Relaxed surfaces of FeMn5As4 (P-4m2)

Miller indices refer to the conventional cell with roughly a = 4.2 Å, c = 11.2 Å. A slab's termination, or an adsorbate's site, needn't be the most stable one. Unless it was free, the lattice is the bulk crystal's, which may come from another functional.

A (103) slab (32 As, 8 Fe and 40 Mn atoms), relaxed in r2SCAN with the first 32 atoms held:
80
Lattice="4.1776 0 0 0 33.841 0 0 0 25.3389" pbc="T T F"
Mn 2.089 5.41 10.543
Mn 2.089 22.331 10.543
Fe 0 13.909 10.584
Fe 0 30.83 10.584
As 0 11.498 11.025
As 0 28.418 11.025
Mn 2.089 0.36 11.179
Mn 2.089 17.28 11.179
Mn 0 8.959 11.328
Mn 0 25.879 11.328
As 2.089 14.787 11.531
As 2.089 31.708 11.531
As 0 1.349 12.246
As 0 18.27 12.246
Mn 0 15.755 12.575
Mn 0 32.675 12.575
Mn 2.089 7.47 12.764
Mn 2.089 24.39 12.764
As 2.089 4.942 13.079
As 2.089 21.862 13.079
Mn 2.089 2.377 13.355
Fe 0 10.876 13.396
Mn 2.089 19.298 13.355
Fe 0 27.797 13.396
As 0 8.464 13.837
As 0 25.385 13.837
Mn 2.089 14.247 13.991
Mn 2.089 31.168 13.991
Mn 0 5.925 14.14
Mn 0 22.846 14.14
As 2.089 11.754 14.343
As 2.089 28.674 14.343
As 2.089 10.713 7.544
As 2.089 27.632 7.544
As 0 14.394 7.709
As 0 31.314 7.708
Mn 0 9.287 8.483
Mn 0 12.065 8.464
Mn 0 26.207 8.484
Mn 0 28.985 8.464
As 2.089 0.661 8.729
Mn 2.089 3.207 8.66
As 2.089 17.582 8.729
Mn 2.089 20.128 8.66
Mn 2.089 14.151 8.988
Mn 2.089 31.073 8.988
As 0 4.35 9.355
Fe 0 16.108 9.387
As 0 21.271 9.354
Fe 0 33.027 9.387
Mn 0 1.847 9.76
Mn 0 18.768 9.76
Mn 2.089 10.488 10.001
Mn 2.089 27.408 10.001
As 2.089 7.962 10.213
As 2.089 24.882 10.213
As 0 15.183 15.097
As 0 32.104 15.097
Mn 2.089 16.601 15.367
Mn 2.089 33.522 15.366
Mn 0 12.646 15.463
Mn 0 29.567 15.463
Mn 2.089 4.561 15.57
Mn 2.089 21.481 15.57
As 2.089 2.049 15.952
As 2.089 18.968 15.952
Fe 0 7.915 16.273
Fe 0 24.834 16.272
As 0 5.537 16.635
As 0 22.456 16.636
Mn 0 3.088 16.714
Mn 0 20.008 16.713
Mn 2.089 11.251 16.849
Mn 2.089 28.171 16.849
As 2.089 8.744 17.32
As 2.089 25.664 17.32
As 0 12.21 17.889
As 0 29.129 17.889
Mn 0 9.791 18.062
Mn 0 26.71 18.062

A (102) slab (32 As, 8 Fe and 40 Mn atoms), relaxed in r2SCAN with the first 40 atoms held:
80
Lattice="4.1776 0 0 0 28.3382 0 0 0 26.1524" pbc="T T F"
Mn 2.089 12.788 10.498
Mn 2.089 26.957 10.498
Mn 2.089 5.902 10.641
Fe 0 9.366 10.585
Mn 2.089 20.071 10.641
Fe 0 23.535 10.585
As 2.089 10.414 11.338
As 0 13.969 11.348
As 2.089 24.583 11.338
As 0 28.138 11.348
As 2.089 3.486 11.451
As 0 7.089 11.495
As 2.089 17.656 11.451
As 0 21.258 11.495
Mn 2.089 1.028 12.231
Mn 0 11.569 12.169
Mn 2.089 15.197 12.231
Mn 0 25.738 12.169
Mn 0 4.661 12.296
Mn 0 18.83 12.296
Fe 0 6.951 13.943
Mn 2.089 10.373 13.856
Fe 0 21.12 13.943
Mn 2.089 24.542 13.856
Mn 2.089 3.487 13.999
Mn 2.089 17.656 13.999
As 2.089 7.999 14.697
As 0 11.554 14.706
As 2.089 22.168 14.697
As 0 25.724 14.706
As 2.089 1.072 14.809
As 2.089 15.241 14.809
As 0 4.674 14.853
As 0 18.844 14.853
Mn 0 9.155 15.527
Mn 0 23.324 15.527
Mn 2.089 12.782 15.589
Mn 2.089 26.951 15.589
Mn 0 2.246 15.654
Mn 0 16.415 15.654
Mn 2.089 0.942 7.435
Mn 2.089 15.111 7.435
As 0 9.233 7.85
As 0 23.402 7.85
As 0 2.18 7.932
As 0 16.349 7.932
As 2.089 12.634 8.029
As 2.089 26.803 8.029
As 2.089 5.928 8.151
As 2.089 20.098 8.151
Mn 2.089 3.484 8.821
Mn 0 14.002 8.826
Mn 2.089 17.653 8.821
Mn 0 28.171 8.826
Mn 0 6.99 8.921
Mn 0 21.159 8.921
Fe 0 11.307 9.041
Fe 0 25.477 9.041
Mn 2.089 8.872 9.114
Mn 2.089 23.041 9.114
Mn 2.089 7.789 17.204
Mn 2.089 21.958 17.204
Mn 2.089 1.151 17.32
Fe 0 4.575 17.335
Mn 2.089 15.32 17.32
Fe 0 18.744 17.335
Mn 2.089 10.484 17.848
Mn 2.089 24.653 17.848
As 0 9.069 18.124
As 0 23.238 18.124
As 0 2.314 18.176
As 2.089 12.916 18.189
As 0 16.484 18.176
As 2.089 27.085 18.189
As 2.089 5.529 18.255
As 2.089 19.698 18.255
Mn 0 14.089 18.688
Mn 0 28.258 18.688
Mn 0 6.685 18.832
Mn 0 20.854 18.832

A (100) slab (24 As, 6 Fe and 30 Mn atoms), relaxed in r2SCAN with the first 20 atoms held:
60
Lattice="4.1776 0 0 0 23.007 0 0 0 24.6205" pbc="T T F"
Fe 0 0.032 11.276
As 2.089 1.324 11.276
Mn 0 2.747 11.276
As 2.089 7.269 11.276
Mn 0 8.716 11.276
Fe 0 11.536 11.276
As 2.089 12.827 11.276
Mn 0 14.25 11.276
As 2.089 18.772 11.276
Mn 0 20.219 11.276
Mn 2.089 2.76 13.344
As 0 4.216 13.344
Mn 2.089 5.727 13.344
Mn 2.089 8.756 13.344
As 0 10.219 13.344
Mn 2.089 14.263 13.344
As 0 15.719 13.344
Mn 2.089 17.231 13.344
Mn 2.089 20.26 13.344
As 0 21.723 13.344
As 2.089 7.244 7.067
As 2.089 18.748 7.067
Mn 0 2.877 7.179
Mn 0 14.381 7.179
Mn 0 8.471 7.326
Mn 0 19.974 7.325
As 2.089 1.412 7.386
As 2.089 12.915 7.386
Fe 0 1.07 9.077
Mn 2.089 5.849 9.134
Fe 0 12.574 9.077
Mn 2.089 17.353 9.134
Mn 2.089 8.696 9.189
As 0 10.125 9.211
Mn 2.089 20.199 9.189
As 0 21.628 9.211
Mn 2.089 2.944 9.288
As 0 4.34 9.28
Mn 2.089 14.447 9.288
As 0 15.843 9.28
Fe 0 0.063 15.387
As 2.089 1.296 15.43
As 2.089 7.349 15.397
Fe 0 11.567 15.387
As 2.089 12.799 15.431
As 2.089 18.852 15.397
Mn 0 2.812 15.485
Mn 0 8.765 15.476
Mn 0 14.315 15.485
Mn 0 20.269 15.476
Mn 2.089 10.391 16.338
Mn 2.089 21.894 16.338
Mn 2.089 5.357 16.855
Mn 2.089 16.861 16.855
Mn 2.089 2.675 17.5
As 0 10.27 17.513
Mn 2.089 14.179 17.5
As 0 21.773 17.513
As 0 4.096 17.697
As 0 15.6 17.697

A (101) slab (24 As, 6 Fe and 30 Mn atoms), relaxed in r2SCAN with the first 24 atoms held:
60
Lattice="4.1776 0 0 0 24.449 0 0 0 26.0258" pbc="T T F"
Mn 2.089 0.498 11.032
Mn 2.089 12.722 11.032
Mn 0 6.802 11.101
Mn 0 19.027 11.101
As 0 1.868 11.525
As 0 14.092 11.525
Mn 2.089 3.29 12.036
Mn 2.089 15.515 12.036
Fe 0 9.456 12.056
Fe 0 21.681 12.056
As 2.089 10.671 12.492
As 2.089 22.895 12.492
Mn 0 12.01 12.974
Mn 0 24.235 12.974
Mn 2.089 6.141 13.061
Mn 2.089 18.365 13.061
As 0 7.517 13.556
As 0 19.742 13.556
As 2.089 4.041 14.504
As 2.089 16.266 14.504
Mn 2.089 11.323 14.924
Mn 2.089 23.547 14.924
Mn 0 5.403 14.994
Mn 0 17.627 14.994
Mn 2.089 1.608 7.352
Mn 2.089 13.833 7.352
As 0 3.031 7.469
As 0 15.256 7.469
Mn 2.089 3.989 8.681
As 2.089 11.762 8.744
Mn 2.089 16.214 8.681
As 2.089 23.987 8.744
Mn 0 1.088 9.094
Mn 0 13.313 9.094
As 0 8.537 9.341
As 0 20.761 9.341
Fe 0 10.826 10.022
Fe 0 23.051 10.022
Mn 2.089 8.816 10.613
Mn 2.089 21.04 10.613
As 2.089 5.46 10.661
As 2.089 17.685 10.661
As 0 0.485 15.411
As 0 12.71 15.411
Mn 2.089 1.941 16.013
Fe 0 8.082 15.964
Mn 2.089 14.166 16.013
Fe 0 20.307 15.964
As 2.089 9.317 16.424
As 2.089 21.542 16.424
Mn 0 10.59 16.746
Mn 0 22.815 16.746
Mn 2.089 4.764 16.918
Mn 2.089 16.988 16.918
As 0 6.143 17.39
As 0 18.368 17.39
As 2.089 2.662 18.406
As 2.089 14.887 18.406
Mn 0 3.935 18.567
Mn 0 16.159 18.567
